Relaxed structures from a DFT study of an O vacancy near the interface of amorphous HfO2 on amorphous InGaZn4O7

They can include metastable forms and reference structures, such as a clean host or a free molecule. Learned potentials proposed many of the starting structures, and made any amorphous part.

A reaction's end (Ga11H2Hf40In11O156Zn44, charge +2), relaxed in r2SCAN:
264
Lattice="11 0 0 0 11 0 0 0 26.5684" pbc="T T T"
O 4.423 8.63 0.089
O 2.982 6.477 0.621
O 10.969 7.138 0.551
In 1.477 2.553 0.845
O 6.79 8.993 0.902
O 9.725 9.511 0.887
Zn 0.139 10.825 1.035
Zn 7.336 7.128 1.101
O 6.178 5.568 1.305
O 1.893 10.008 1.301
Zn 2.87 8.389 1.366
O 5.184 0.001 1.512
Zn 5.887 1.826 1.452
O 1.305 4.513 1.473
In 7.994 10.537 1.585
Zn 4.41 5.988 1.944
O 10.841 1.599 2.011
Zn 3.325 0.076 2.109
Zn 10.156 7.925 2.18
O 7.773 1.465 2.307
O 2.61 1.862 2.471
Zn 5.541 9.17 2.472
O 5.347 3.289 2.573
O 8.875 4.14 2.663
Zn 6.901 4.376 2.691
Ga 9.278 2.378 2.763
O 8.407 7.262 2.781
O 4.238 7.825 2.801
Zn 1.443 5.19 3.234
O 3.423 5.454 3.612
O 7.036 9.967 3.578
Zn 0.96 1.839 3.702
In 3.699 3.227 3.745
O 0.076 6.507 3.659
O 10.233 9.173 3.925
O 3.964 10.562 3.974
In 9.015 5.705 4.117
Zn 5.759 0.227 4.378
O 1.685 3.526 4.441
Zn 8.168 8.654 4.41
O 9.917 1.876 4.505
Ga 3.652 7.119 4.493
O 7.06 4.868 4.625
O 2.17 8.341 4.558
Zn 10.075 10.942 4.702
Ga 0.38 7.948 4.776
O 4.997 2.051 5.021
O 1.239 0.294 5.061
Ga 2.707 10.034 5.141
Zn 6.325 3.355 5.465
O 8.225 7.192 5.668
O 5.011 7.385 5.689
Zn 0.974 4.652 5.928
O 9.985 4.934 5.865
Zn 9.495 3.043 6.096
Zn 6.481 6.135 6.074
O 8.852 10.438 6.127
O 2.249 6.035 6.365
O 5.964 10.845 6.396
Ga 1.141 1.33 6.615
O 0.033 7.929 6.577
Zn 5.316 8.983 6.732
Zn 4.626 1.297 6.753
O 7.709 2.411 6.771
O 0.384 2.949 6.93
O 5.311 4.492 6.88
O 3.262 9.514 6.86
Ga 7.629 0.499 6.975
In 9.419 6.544 7.311
Zn 10.109 9.538 7.328
O 2.81 1.141 7.385
Zn 3.659 5.274 7.443
Zn 1.889 7.572 7.59
O 0.143 0.203 7.701
O 7.597 5.494 7.975
O 6.286 8.336 8.34
In 6.546 3.624 8.409
Ga 2.583 10.431 8.409
O 5.173 2.001 8.518
Zn 0.601 3.866 8.7
O 10.678 5.576 8.72
O 9.325 8.372 8.735
O 7.633 0.244 8.806
O 3.474 6.87 8.847
O 2.557 4.123 8.917
O 1.469 9.01 8.887
Zn 3.271 2.343 9.167
Ga 0.16 0.906 9.407
Zn 4.587 8.335 9.435
Zn 5.688 0.505 9.595
In 6.697 6.426 9.59
O 4.125 10.229 9.597
O 1.978 0.773 9.782
O 10.623 2.577 9.792
In 7.622 9.308 9.818
O 5.312 4.859 10.04
In 10.856 8.883 10.242
O 7.308 3.086 10.427
In 3.272 5.496 10.425
O 10.1 10.836 10.404
Zn 8.134 1.302 10.508
Ga 10.256 5.869 10.454
O 6.024 7.952 10.846
O 8.405 6.086 10.868
O 3.986 2.084 11.088
O 0.472 7.099 11.105
O 6.721 10.947 11.164
In 3.202 0.021 11.394
Zn 5.533 3.344 11.376
O 8.882 8.85 11.491
Zn 8.391 4.23 11.614
Zn 10.722 2.566 11.748
O 10.396 4.502 11.705
O 1.63 9.781 11.974
O 2.238 4.657 12.102
O 3.708 6.852 12.116
Zn 2.046 7.916 12.116
Zn 9.38 10.583 12.249
O 9.044 1.552 12.302
Zn 2.622 2.766 12.277
H 4.745 9.481 12.339
Zn 8.301 7.337 12.514
Ga 5.152 7.946 12.586
O 1.037 1.748 12.902
Zn 0.501 5.469 13.05
Zn 6.191 10.817 13.034
O 5.131 4.036 13.18
O 4.107 0.483 13.358
O 6.558 7.038 13.421
O 8.189 4.095 13.549
Zn 3.52 5.182 13.551
Zn 1.012 10.789 13.691
O 6.538 1.665 13.82
O 9.572 6.627 13.844
O 1.372 7.154 13.768
Ga 8.281 2.271 13.883
O 10.187 9.949 13.888
H 3.512 10.904 13.886
Zn 6.505 5.09 13.963
O 3.007 2.906 14.259
Zn 10.698 8.108 14.345
O 7.103 9.643 14.285
O 10.961 4.234 14.596
O 4.514 8.182 14.644
Hf 4.87 2.311 14.765
Hf 1.15 2.647 14.949
O 2.335 9.815 14.883
O 9.333 1.526 15.189
Hf 9.301 5.219 15.314
O 3.095 5.714 15.39
Hf 2.564 7.679 15.358
Hf 8.723 10.341 15.386
Hf 6.545 7.835 15.499
O 0.921 0.825 15.55
O 7.288 5.886 15.598
Zn 4.246 9.968 15.676
O 5.125 3.815 16.032
O 4.756 0.816 16.148
O 0.685 8.034 16.148
O 8.458 8.352 16.092
O 8.21 3.748 16.226
O 7.544 0.503 16.555
O 1.906 3.28 16.721
O 10.213 10.003 16.664
Hf 1.283 10.285 16.843
O 5.775 9.223 16.872
O 9.856 6.042 17.044
O 5.446 6.652 17.02
Hf 3.394 4.654 17.149
O 3.007 8.862 17.1
Hf 8.769 2.083 17.254
Hf 6.663 4.749 17.402
Hf 10.126 8.022 17.493
Hf 5.926 0.185 17.783
O 1.975 0.697 18.028
O 10.307 3.534 18.03
O 2.994 6.313 18.248
Hf 4.488 7.92 18.226
O 10.222 1.048 18.293
O 7.285 2.904 18.357
Hf 0.956 2.314 18.489
O 4.922 4.32 18.486
O 7.757 5.844 18.709
O 0.402 9.365 18.654
O 8.774 8.707 18.898
O 7.575 0.371 19.028
O 4.838 9.9 18.995
O 2.365 3.871 19.117
O 5.123 1.532 19.214
Hf 9.641 5.138 19.165
O 0.248 6.782 19.21
Hf 9.421 10.635 19.593
O 5.685 7.435 19.825
Hf 4.228 3.278 20.098
Hf 1.842 5.701 20.079
Hf 7.713 7.728 20.313
Hf 7.285 2.057 20.393
O 8.73 3.679 20.386
Hf 1.145 8.854 20.411
O 0.723 2.029 20.486
Hf 4.41 0.01 20.584
O 2.8 7.599 20.554
O 2.451 10.37 20.582
O 0.023 4.687 20.712
O 9.068 1.173 20.856
O 9.026 6.428 20.927
O 5.933 3.489 21.092
O 10.936 10.401 21.058
O 3.399 1.718 21.202
O 3.557 4.992 21.176
O 8.415 9.55 21.274
O 6.217 0.552 21.428
Hf 10.123 2.791 21.551
Hf 4.733 7.425 21.677
Hf 1.64 0.776 21.884
O 4.747 9.484 21.902
O 0.003 8.02 22.038
O 6.751 8.029 22.154
O 1.432 5.972 22.291
Hf 10.227 5.943 22.495
O 7.827 2.561 22.638
O 5.765 5.927 22.615
Hf 6.64 10.076 22.731
O 10.874 1.191 22.937
O 1.72 3.225 22.906
Hf 9.945 9.909 22.865
Hf 6.554 4.115 22.988
O 1.648 9.754 23.024
Hf 2.933 4.664 23.127
O 10.319 3.991 23.191
O 3.595 7.343 23.348
O 8.293 5.522 23.438
Hf 1.565 7.733 23.472
O 8.33 10.926 23.547
O 4.63 3.514 23.618
O 2.392 1.008 23.82
O 8.883 8.295 23.769
Hf 7.145 7.117 24.101
O 5.758 0.616 24.217
Hf 0.551 2.484 24.504
O 10.97 6.748 24.466
O 6.103 8.924 24.493
Hf 7.771 1.535 24.652
O 2.458 5.71 24.814
O 10.801 9.721 24.767
Hf 4.089 1.917 24.861
Zn 9.161 4.17 24.9
O 7.211 3.606 24.966
O 9.564 2.126 25.089
Hf 1.875 10.447 25.067
O 5.633 6.124 25.226
O 2.156 8.415 25.297
Hf 3.942 7.165 25.446
O 2.421 2.962 25.573
O 0.003 4.133 25.733
Hf 9.872 8.135 25.655
O 3.706 0.066 25.776
O 8.206 7.042 25.91
O 0.829 0.934 26.051
Hf 5.593 10.21 26.054
O 7.326 0.399 26.298
Zn 5.941 4.422 26.266
O 5.15 2.624 26.375
Hf 1.113 5.671 26.396

A reaction's end (Ga11H2Hf40In11O156Zn44, charge +2), relaxed in r2SCAN:
264
Lattice="11 0 0 0 11 0 0 0 26.5684" pbc="T T T"
O 4.416 8.615 0.114
O 10.96 7.125 0.547
O 2.972 6.476 0.637
In 1.48 2.533 0.85
O 6.786 8.988 0.914
O 9.727 9.505 0.878
Zn 0.158 10.804 1.047
Zn 7.333 7.123 1.102
O 6.173 5.563 1.309
Zn 2.869 8.38 1.397
O 1.881 9.984 1.424
Zn 5.884 1.814 1.452
O 1.3 4.497 1.479
O 5.17 10.993 1.518
In 7.997 10.535 1.575
O 10.85 1.591 2.019
Zn 4.415 6.007 1.962
Zn 3.326 0.069 2.157
Zn 10.163 7.928 2.176
O 7.786 1.464 2.293
O 2.617 1.865 2.487
Zn 5.541 9.171 2.487
O 5.367 3.27 2.592
O 8.88 4.143 2.675
Zn 6.907 4.377 2.695
Ga 9.287 2.379 2.76
O 8.414 7.265 2.782
O 4.244 7.824 2.846
Zn 1.454 5.194 3.231
O 3.434 5.453 3.627
O 7.039 9.979 3.584
Zn 0.966 1.847 3.713
O 0.091 6.522 3.661
In 3.709 3.229 3.753
O 10.229 9.188 3.932
O 3.98 10.576 4.019
In 9.024 5.715 4.12
Zn 5.776 0.232 4.407
Zn 8.174 8.663 4.403
O 9.924 1.89 4.509
O 1.693 3.536 4.451
Ga 3.64 7.11 4.544
O 7.066 4.888 4.63
O 2.178 8.363 4.597
Zn 10.074 10.957 4.71
Ga 0.384 7.968 4.777
O 5.009 2.059 5.043
O 1.251 0.309 5.085
Ga 2.718 10.05 5.179
Zn 6.333 3.372 5.471
O 8.227 7.213 5.674
O 5.007 7.398 5.745
Zn 0.993 4.683 5.926
O 9.996 4.961 5.875
Zn 9.508 3.065 6.093
Zn 6.49 6.15 6.082
O 8.852 10.466 6.141
O 2.281 6.083 6.326
O 5.972 10.853 6.434
Ga 1.15 1.352 6.629
O 0.04 7.951 6.582
Zn 4.64 1.317 6.778
O 7.718 2.447 6.78
Zn 5.32 8.998 6.779
O 0.397 2.977 6.931
O 5.31 4.51 6.883
O 3.265 9.532 6.913
Ga 7.639 0.536 6.992
In 9.416 6.573 7.319
Zn 10.122 9.564 7.328
O 2.819 1.163 7.413
Zn 3.672 5.325 7.433
Zn 1.922 7.647 7.558
O 0.124 0.243 7.705
O 7.57 5.564 8.001
In 6.547 3.677 8.423
O 5.18 2.039 8.539
O 6.268 8.39 8.458
Ga 2.591 10.475 8.471
Zn 0.568 3.884 8.702
O 10.653 5.594 8.733
O 9.328 8.408 8.739
O 7.635 0.303 8.823
O 3.463 6.918 8.844
O 2.53 4.166 8.888
O 1.462 9.055 8.892
Zn 3.263 2.392 9.146
Ga 0.129 0.936 9.41
Zn 4.534 8.388 9.493
Zn 5.675 0.545 9.632
In 6.679 6.501 9.635
O 4.097 10.292 9.693
O 1.944 0.835 9.803
O 10.57 2.603 9.792
In 7.667 9.379 9.836
O 5.295 4.929 10.042
In 10.868 8.909 10.251
O 7.295 3.137 10.448
In 3.225 5.52 10.402
O 10.073 10.851 10.402
Zn 8.142 1.365 10.524
Ga 10.24 5.893 10.466
O 8.388 6.125 10.888
O 5.931 7.999 10.978
O 3.95 2.2 11.069
O 0.462 7.122 11.11
O 6.747 10.968 11.174
Zn 5.519 3.417 11.373
In 3.124 0.203 11.5
O 8.883 8.858 11.504
Zn 10.711 2.592 11.749
Zn 8.366 4.274 11.657
O 10.373 4.525 11.715
H 4.668 9.387 11.759
O 1.637 9.806 11.974
O 2.181 4.694 12.083
O 3.656 6.833 12.097
Zn 2.014 7.939 12.157
O 9.057 1.573 12.333
Zn 2.567 2.834 12.258
Zn 9.386 10.602 12.258
H 4.35 9.518 12.436
Zn 8.364 7.348 12.562
Ga 5.196 7.628 12.68
O 1.042 1.733 12.868
Zn 0.458 5.487 13.088
Zn 6.317 10.968 13.066
O 5.125 4.059 13.18
O 4.32 0.434 13.309
O 6.657 6.898 13.478
O 8.232 4.125 13.588
Zn 3.459 5.122 13.563
Zn 1.026 10.762 13.708
O 1.392 7.136 13.789
O 6.639 1.754 13.898
O 9.615 6.615 13.888
O 10.201 9.928 13.868
Ga 8.385 2.315 13.961
Zn 6.514 4.975 14.115
O 2.993 2.907 14.229
O 7.156 9.632 14.231
Zn 10.741 8.106 14.387
O 4.569 8.262 14.438
O 10.954 4.205 14.611
Hf 4.873 2.282 14.707
O 2.232 9.679 14.895
Zn 4.113 10.252 14.915
Hf 1.147 2.614 14.953
O 9.439 1.513 15.232
Hf 9.32 5.208 15.37
O 3.118 5.702 15.375
Hf 2.563 7.667 15.429
Hf 8.762 10.316 15.374
O 1.032 0.778 15.536
Hf 6.566 7.843 15.526
O 7.329 5.883 15.686
O 5.148 3.789 16
O 4.738 0.772 16.075
O 8.471 8.345 16.092
O 8.22 3.697 16.216
O 0.69 7.862 16.185
O 7.54 0.485 16.49
O 10.293 9.934 16.593
O 1.891 3.278 16.711
O 5.367 6.643 16.93
O 5.81 9.172 16.882
Hf 1.343 10.266 16.891
Hf 3.396 4.649 17.136
O 9.839 6.008 17.128
O 2.958 8.812 17.147
Hf 8.75 2.032 17.29
Hf 6.661 4.719 17.415
Hf 10.145 8.004 17.518
Hf 5.883 0.125 17.681
O 1.998 0.709 18.046
O 10.277 3.499 18.072
O 2.976 6.279 18.243
Hf 4.5 7.95 18.178
O 10.238 0.996 18.262
O 7.291 2.939 18.373
Hf 0.948 2.312 18.495
O 4.913 4.306 18.47
O 7.712 5.845 18.739
O 0.381 9.379 18.656
O 7.59 0.412 18.94
O 8.754 8.7 18.887
O 4.829 9.893 18.966
O 2.356 3.846 19.116
O 5.115 1.514 19.177
Hf 9.602 5.121 19.195
O 0.261 6.83 19.259
Hf 9.404 10.62 19.588
O 5.66 7.429 19.811
Hf 4.214 3.25 20.079
Hf 1.845 5.69 20.071
Hf 7.688 7.712 20.298
Hf 7.259 2.04 20.373
O 8.697 3.679 20.417
Hf 1.12 8.814 20.407
O 0.703 2.013 20.487
Hf 4.394 10.997 20.548
O 2.781 7.576 20.574
O 2.435 10.342 20.557
O 0.008 4.677 20.709
O 9.049 1.165 20.835
O 9.016 6.427 20.928
O 5.91 3.463 21.09
O 10.919 10.378 21.056
O 3.38 1.697 21.18
O 3.548 4.975 21.167
O 8.39 9.541 21.258
O 6.207 0.528 21.395
Hf 10.104 2.773 21.555
Hf 4.714 7.411 21.663
Hf 1.627 0.743 21.863
O 4.728 9.473 21.882
O 6.733 8.018 22.148
O 10.985 8.008 22.052
O 1.417 5.96 22.297
Hf 10.218 5.929 22.495
O 7.81 2.535 22.642
O 5.754 5.91 22.606
Hf 6.607 10.066 22.725
O 10.867 1.178 22.931
O 1.72 3.236 22.923
Hf 9.916 9.888 22.854
Hf 6.544 4.097 22.981
O 1.662 9.737 23.004
Hf 2.937 4.67 23.126
O 10.307 3.973 23.191
O 3.585 7.315 23.347
O 8.281 5.507 23.436
Hf 1.555 7.72 23.472
O 8.306 10.906 23.541
O 4.624 3.502 23.622
O 2.387 1.004 23.798
O 8.864 8.279 23.766
Hf 7.127 7.102 24.092
O 5.741 0.602 24.207
Hf 0.548 2.474 24.5
O 10.96 6.734 24.468
O 6.073 8.907 24.494
Hf 7.762 1.522 24.645
O 10.799 9.695 24.741
O 2.454 5.699 24.83
Hf 4.081 1.905 24.86
Zn 9.152 4.154 24.9
O 7.201 3.593 24.965
Hf 1.866 10.441 25.027
O 9.556 2.107 25.084
O 5.619 6.113 25.227
O 2.158 8.417 25.292
Hf 3.932 7.16 25.455
O 2.412 2.938 25.581
Hf 9.862 8.12 25.648
O 10.995 4.119 25.735
O 3.688 0.046 25.769
O 8.192 7.035 25.907
O 0.829 0.904 26.05
Hf 5.576 10.194 26.06
O 7.307 0.386 26.293
Zn 5.93 4.412 26.266
O 5.139 2.612 26.378
Hf 1.106 5.655 26.403
